Relaxed structures: amorphous Hf oxynitride with 40% N

A learned potential made each cell by melting and quenching, and DFT then relaxed it at 0 K.

A cell of the glass, with its volume free (Hf36N24O36), relaxed in r2SCAN+rVV10:
96
Lattice="10.6225 0 0 0 10.6225 0 0 0 10.6225" pbc="T T T"
N 1.123 6.218 0.172
Hf 2.57 2.533 0.294
N 9.026 5.494 0.322
Hf 10.201 10.292 0.34
N 3.588 9.379 0.417
Hf 7.394 1.424 0.624
N 6.162 6.1 0.602
Hf 0.106 4.468 0.859
Hf 5.1 8.057 1.188
Hf 4.528 4.868 1.263
Hf 8.008 6.923 1.571
O 8.585 0.066 1.675
N 5.88 0.533 1.657
N 2.539 4.388 1.66
Hf 2.335 10.427 1.754
N 1.372 8.468 1.875
O 0.195 2.713 2.002
O 3.952 6.64 2.144
N 2.811 1.75 2.21
O 8.045 2.505 2.282
O 0.314 0.088 2.374
O 5.292 3.434 2.485
Hf 1.86 6.395 2.482
N 6.629 8.258 2.506
N 0.296 5.167 2.886
O 9.453 7.538 2.996
Hf 4.662 1.413 3.06
N 7.488 5.539 3.131
O 3.941 9.905 3.111
Hf 9.687 1.522 3.203
Hf 7.149 10.21 3.2
Hf 1.795 3.363 3.29
Hf 6.988 3.585 3.7
Hf 0.187 9.054 3.676
Hf 9.34 5.754 4.085
O 1.845 7.585 4.238
N 9.077 10.295 4.281
N 6.299 1.421 4.407
Hf 6.331 7.229 4.354
O 8.877 3.496 4.477
O 2.489 5.061 4.504
O 3.303 2.629 4.579
O 0.512 2.166 4.663
O 1.63 10.267 4.655
Hf 3.276 9.064 4.819
N 6.555 9.234 4.998
O 5.936 4.747 5.314
O 4.534 7.425 5.34
N 8.029 6.885 5.471
O 3.885 0.173 5.722
Hf 3.96 4.27 5.727
O 10.515 5.244 5.725
O 10.524 8.344 5.669
Hf 8.502 8.954 5.877
Hf 2.14 1.354 6.004
Hf 1.574 6.399 6.03
Hf 5.858 0.292 6.103
Hf 10.036 3.299 6.184
O 2.523 8.286 6.736
Hf 7.299 5.563 6.933
O 3.763 2.824 7.075
O 1.191 2.944 7.062
N 3.192 5.611 7.097
O 9.633 1.604 7.216
O 7.601 10.335 7.21
O 8.317 3.796 7.26
O 6.108 1.82 7.433
Hf 0.716 9 7.546
N 1.425 0.258 7.557
Hf 4.344 7.49 7.581
O 6.386 7.506 7.571
O 9.227 8.556 7.869
O 4.806 9.563 7.902
N 0.767 6.548 8.007
O 5.874 4.943 8.238
Hf 7.954 1.69 8.271
O 8.309 6.166 8.557
Hf 4.999 3.025 8.688
Hf 0.521 1.677 8.804
Hf 7.401 8.891 8.827
Hf 2.139 5.3 8.984
O 3.453 7.048 9.36
Hf 9.969 6.961 9.486
O 6.865 0.19 9.564
N 0.481 8.873 9.602
Hf 4.79 10.408 9.739
N 9.307 1.121 9.825
N 4.082 1.655 9.845
N 1.085 3.553 9.765
N 6.936 2.962 9.857
Hf 7.275 4.983 9.902
O 3.879 4.298 10.017
O 5.929 8.567 10.129
Hf 2.042 8.063 10.521
O 8.633 8.335 10.529
N 1.344 0.774 10.613

A cell of the glass, with its volume free (Hf36N24O36), relaxed in r2SCAN+rVV10:
96
Lattice="10.6786 0 0 0 10.6786 0 0 0 10.6786" pbc="T T T"
N 7.408 3.124 0.087
O 5.821 6.08 0.232
Hf 9.353 9.475 0.412
O 2.841 6.105 0.467
Hf 6.995 1.074 0.665
N 10.246 5.168 0.705
O 5.114 8.455 0.843
Hf 1.174 1.47 0.905
N 8.025 7.717 0.876
N 0.051 8.153 0.929
Hf 4.008 10.347 1.004
Hf 6.022 4.277 1.121
Hf 1.923 7.756 1.345
Hf 9.14 3.57 1.41
Hf 1.499 4.722 1.616
Hf 9.62 6.728 1.88
Hf 6.462 7.215 2.044
N 8.032 10.518 2.02
O 5.457 0.842 2.057
O 0.498 3.087 2.135
N 0.347 0.276 2.287
N 7.609 5.003 2.262
O 2.891 1.127 2.423
N 2.932 9.026 2.564
N 0.902 6.417 2.776
O 8.538 2.492 2.977
O 5.325 3.629 2.998
O 4.595 6.408 3.071
O 2.503 4.407 3.36
O 8.381 7.311 3.449
O 5.938 8.54 3.444
Hf 9.436 0.587 3.456
Hf 6.542 10.421 3.598
Hf 1.769 10.345 3.696
Hf 4.387 1.744 3.767
Hf 7.297 3.799 4.139
Hf 4.023 8.137 4.082
Hf 4.149 4.899 4.386
N 6.476 1.752 4.518
N 4.447 10.49 4.49
O 9.668 4.633 4.573
N 10.631 9.681 4.559
Hf 0.889 5.52 4.661
O 8.064 10.083 4.826
Hf 9.252 8.152 4.956
O 3.843 3.002 5.248
O 6.08 5.257 5.185
O 1.75 0.969 5.258
N 9.552 1.563 5.398
O 2.9 6.214 5.38
O 2.616 8.89 5.482
N 0.229 7.02 5.894
O 5.003 7.95 5.946
Hf 9.924 3.363 6.138
O 1.201 3.9 6.062
Hf 7.501 1.314 6.231
O 7.801 3.482 6.241
Hf 0.064 0.077 6.314
Hf 4.365 9.909 6.501
N 8.19 7.578 6.597
Hf 2.454 2.29 6.678
Hf 6.374 6.748 6.727
O 6.292 10.405 6.858
Hf 2.134 7.438 6.956
O 8.885 0.183 7.516
N 3.594 0.76 7.616
O 0.707 9.02 7.646
N 0.926 1.286 7.788
Hf 9.866 7.389 7.892
O 6.513 2.105 8.069
O 3.434 3.376 8.113
O 3.308 8.846 8.063
N 9.57 3.26 8.212
O 6.374 5.374 8.234
O 0.938 6.194 8.431
O 3.623 6.369 8.393
Hf 7.573 3.802 8.458
N 6.077 8.095 8.619
Hf 7.191 9.888 8.626
N 8.917 5.761 8.883
Hf 2.015 10.405 8.942
Hf 9.92 1.301 9.035
Hf 4.551 1.722 9.127
N 8.761 8.596 9.203
Hf 10.596 4.686 9.386
Hf 3.352 4.732 9.539
Hf 7.483 6.958 9.72
Hf 4.346 7.825 9.659
O 8.308 0.391 10.004
N 5.653 0.146 10.075
N 0.361 0.016 10.2
O 1.72 3.883 10.328
N 2.994 0.978 10.394
O 4.632 3.49 10.457
O 2.782 8.969 10.489
O 10.164 2.494 10.655

A cell of the glass, with its volume free (Hf36N24O36), relaxed in r2SCAN+rVV10:
96
Lattice="10.6801 0 0 0 10.6801 0 0 0 10.6801" pbc="T T T"
Hf 2.329 0.472 0.075
Hf 1.106 3.337 0.204
Hf 9.602 1.002 0.42
O 5.171 6.828 0.508
Hf 0.483 8.486 0.579
Hf 5.484 8.987 0.643
O 5.565 0.5 0.687
O 2.734 4.916 0.79
O 0.212 5.075 0.831
O 7.461 8.654 0.773
O 2.762 2.282 0.939
O 5.575 3.687 0.915
N 7.976 2.057 1.031
O 8.129 4.783 1
N 2.177 7.53 1.307
N 9.668 9.989 1.612
Hf 6.39 5.589 1.681
N 1.572 10.236 1.699
N 0.012 2.142 1.773
Hf 3.771 3.635 2.13
Hf 6.32 1.644 2.242
O 10.353 7.387 2.32
Hf 1.323 5.912 2.417
Hf 8.658 8.426 2.512
Hf 9.167 3.241 2.572
O 4.798 8.827 2.571
O 7.023 7.077 2.89
Hf 2.714 8.974 2.856
Hf 0.152 0.282 3.188
O 7.198 3.381 3.239
N 5.09 5.165 3.173
N 2.239 4.293 3.287
O 10.213 4.813 3.443
N 4.594 2.229 3.523
O 6.675 0.311 3.616
N 2.991 7.102 3.791
O 9.198 1.612 3.908
Hf 5.053 7.14 3.851
O 1.455 1.483 4.297
N 1.195 9.292 4.309
O 8.921 9.348 4.295
Hf 5.802 3.799 4.728
Hf 2.48 3.179 4.912
O 3.633 9.86 4.868
Hf 5.116 0.678 4.999
Hf 8.307 0.53 5.365
Hf 10.48 5.164 5.367
O 9.133 6.754 5.563
N 6.556 2.011 5.745
Hf 2.745 7.865 5.658
Hf 10.374 8.475 5.729
Hf 1.932 0.183 5.79
N 1.063 6.731 5.945
N 4.882 7.353 5.871
O 10.297 10.642 5.852
N 4.004 4.191 6.029
O 6.594 10.039 6.031
O 3.51 1.574 6.102
N 1.21 3.949 6.322
N 6.674 4.839 6.271
O 9.147 3.992 6.417
N 1.452 9.244 7.024
Hf 4.912 5.5 7.218
Hf 8.208 5.884 7.192
Hf 5.759 8.719 7.204
Hf 7.475 2.913 7.285
O 1.19 1.439 7.377
N 9.036 1.563 7.351
O 9.387 8.889 7.566
O 4.188 9.932 7.638
Hf 10.584 3.079 7.779
Hf 3.163 2.996 7.871
Hf 1.425 5.851 7.899
O 7.146 7.385 7.943
Hf 10.453 10.646 8.003
N 10.133 5.644 8.123
N 3.483 6.936 8.2
Hf 2.648 8.842 8.634
O 4.546 4.192 8.701
O 6.472 1.969 8.896
N 1.695 3.986 8.918
N 7.683 4.644 8.916
O 3.461 1.455 9.128
N 6.242 9.37 9.229
Hf 5.174 0.411 9.273
Hf 8.173 8.71 9.378
O 9.05 10.479 9.529
O 1.429 7.217 9.581
O 1.034 9.742 9.652
O 9.855 3.339 9.829
O 0.663 1.439 9.929
Hf 9.425 5.375 10.056
Hf 7.072 3.301 10.315
N 3.702 9.579 10.327
O 9.478 7.446 10.367
Hf 3.224 6.544 10.506

A cell of the glass, with its volume free (Hf36N24O36), relaxed in r2SCAN+rVV10:
96
Lattice="10.5878 0 0 0 10.5878 0 0 0 10.5878" pbc="T T T"
O 2.215 10.354 0.037
O 1.877 2.351 0.111
O 10.169 5.564 0.308
N 8.376 7.796 0.305
N 3.153 6.296 0.411
Hf 2.805 4.223 0.57
O 0.502 7.885 0.575
O 9.964 10.271 0.884
Hf 8.584 1.318 1.08
Hf 6.223 3.606 1.099
Hf 6.683 8.569 1.201
Hf 3.329 1.214 1.284
O 9.556 3.221 1.303
Hf 1.161 9.492 1.543
O 4.689 10.32 1.527
N 5.407 7.011 1.779
N 7.434 10.366 1.921
Hf 9.573 7.013 1.996
N 4.545 2.563 2.247
O 7.564 4.902 2.309
O 2.141 4.883 2.387
Hf 3.397 6.664 2.434
O 1.727 0.717 2.472
O 7.275 2.353 2.531
O 2.589 8.552 2.656
O 9.649 1.336 2.952
Hf 5.857 0.625 3.059
Hf 8.908 3.563 3.143
N 10.5 8.509 3.059
O 10.08 5.391 3.215
N 7.732 7.848 3.262
O 4.562 5.222 3.377
Hf 6.41 6.109 3.361
Hf 9.005 10 3.435
Hf 0.897 1.434 4.158
O 5.09 9.521 4.152
Hf 4.328 3.372 4.294
Hf 1.19 4.863 4.3
O 2.232 3.033 4.436
O 2.339 6.62 4.408
Hf 1.494 8.792 4.484
O 10.299 3.151 4.609
N 7.453 0.106 4.735
O 2.381 0.074 4.941
N 4.92 1.463 4.94
N 10.482 10.409 4.949
N 6.338 3.821 4.964
Hf 6.742 8.743 4.986
O 5.815 6.733 5.322
Hf 6.706 1.936 5.893
N 8.544 5.203 5.936
Hf 4.125 10.398 5.933
O 3.601 4.643 5.977
O 3.103 8.491 5.957
O 0.514 8.035 6.067
N 0.609 5.12 6.303
Hf 3.838 6.596 6.285
O 8.404 8.534 6.315
Hf 6.668 5.128 6.574
N 8.704 1.744 6.714
Hf 9.744 3.619 6.734
Hf 9.677 6.766 6.718
Hf 9.441 10.379 6.692
O 5.642 9.057 6.752
Hf 2.098 4.256 7.523
Hf 1.761 8.736 7.612
O 6.033 1.07 7.697
O 6.543 3.424 7.676
O 2.407 6.492 7.71
O 3.344 2.614 7.889
N 0.733 2.691 7.875
O 5.098 6.175 7.918
N 3.18 10.336 7.864
O 7.707 6.718 7.974
Hf 6.895 8.584 8.205
N 0.398 10.206 8.191
N 10.295 7.37 8.63
Hf 7.961 1.759 8.673
N 9.034 4.124 8.71
N 8.197 10.089 8.664
Hf 1.882 1.232 8.773
Hf 5.072 2.573 8.887
O 2.602 8.248 9.379
N 1.629 4.622 9.517
Hf 8.565 5.961 9.683
Hf 9.742 9.183 9.713
Hf 3.964 9.683 9.683
Hf 1.364 6.612 9.772
N 5.634 8.42 9.84
O 4.133 1.136 9.947
O 9.588 1.605 9.868
Hf 10.475 3.504 9.994
Hf 5.023 6.27 10.055
N 4.647 4.07 10.306
N 6.879 2.21 10.399
O 6.82 5.341 10.442

A cell of the glass, with its volume free (Hf36N24O36), relaxed in r2SCAN+rVV10:
96
Lattice="10.6271 0 0 0 10.6271 0 0 0 10.6271" pbc="T T T"
N 7.138 4.216 0.041
O 6.741 9.598 0.172
Hf 8.378 8.461 0.332
Hf 3.521 7.876 0.505
N 1.634 8.78 0.615
O 1.604 3.539 0.793
O 4.075 3.946 0.842
O 2.178 6.328 0.817
O 5.009 6.421 0.776
Hf 10.575 2.451 0.919
N 9.919 7.029 1.088
O 5.47 0.642 1.267
N 8.449 1.898 1.318
Hf 4.067 2.023 1.65
O 9.301 9.71 1.695
O 2.431 0.711 1.795
O 9.21 4.648 1.916
Hf 2.59 4.821 2.006
N 7.233 7.689 2.09
Hf 0.42 8.577 2.248
O 4.252 8.396 2.311
Hf 6.008 9.57 2.269
Hf 7.554 3.48 2.458
O 5.698 2.726 2.835
Hf 8.766 6.516 2.887
Hf 5.634 6.597 2.939
Hf 9.062 0.667 3.015
N 0.156 2.053 2.98
O 3.006 2.908 3.206
O 3.944 5.44 3.425
O 0.358 10.248 3.519
N 7.015 0.005 3.613
Hf 1.971 1.022 3.737
O 1.322 4.824 3.654
N 7.068 5.316 3.653
N 4.165 0.188 3.752
N 1.774 7.855 3.781
O 9.769 7.907 3.96
N 8.396 2.812 4.23
Hf 5.592 1.43 4.358
Hf 10.55 3.446 4.425
Hf 3.465 8.833 4.44
N 5.659 8.081 4.508
O 9.653 5.408 4.648
O 9.009 0.201 5.042
Hf 3.169 4.204 4.961
Hf 0.783 6.529 5
O 1.595 2.449 5.307
Hf 7.89 4.688 5.504
Hf 10.613 9.527 5.461
Hf 7.037 9.609 5.538
N 2.138 10.222 5.476
O 4.323 2.612 5.662
O 6.591 0.902 6.145
O 4.509 5.329 6.051
N 1.75 5.139 6.268
O 3.429 7.783 6.284
Hf 5.582 7.028 6.407
Hf 8.603 1.675 6.499
O 9.755 3.453 6.46
O 0.104 7.717 6.495
N 7.492 6.348 6.644
O 8.644 9.095 6.617
O 0.038 0.594 6.79
O 7.093 3.307 6.816
Hf 2.117 1.144 6.914
O 5.636 9.089 7.022
Hf 5.323 2.593 7.477
O 4.067 0.727 7.615
Hf 3.094 5.902 7.72
Hf 8.908 7.41 7.803
Hf 3.59 9.192 7.826
Hf 0.28 4.232 8.139
O 1.679 2.63 8.24
N 8.627 1.131 8.419
O 4.914 6.854 8.397
O 1.799 10.291 8.394
N 4.508 4.178 8.578
O 2.365 7.651 8.688
N 10.002 5.975 8.758
Hf 10.224 10.58 8.756
O 6.218 1.838 9.094
N 1.842 5.161 9.152
N 9.705 8.674 9.331
Hf 2.939 3.443 9.731
O 7.57 6.792 9.691
N 9.754 3.525 9.824
Hf 5.784 5.521 9.819
N 4.006 9.369 9.837
Hf 5.326 0.267 9.939
Hf 0.824 7.064 9.905
Hf 8.004 2.378 9.988
N 3.65 1.536 10.259
N 0.311 0.85 10.418
Hf 2.171 0.043 10.506
Hf 8.919 5.296 10.533
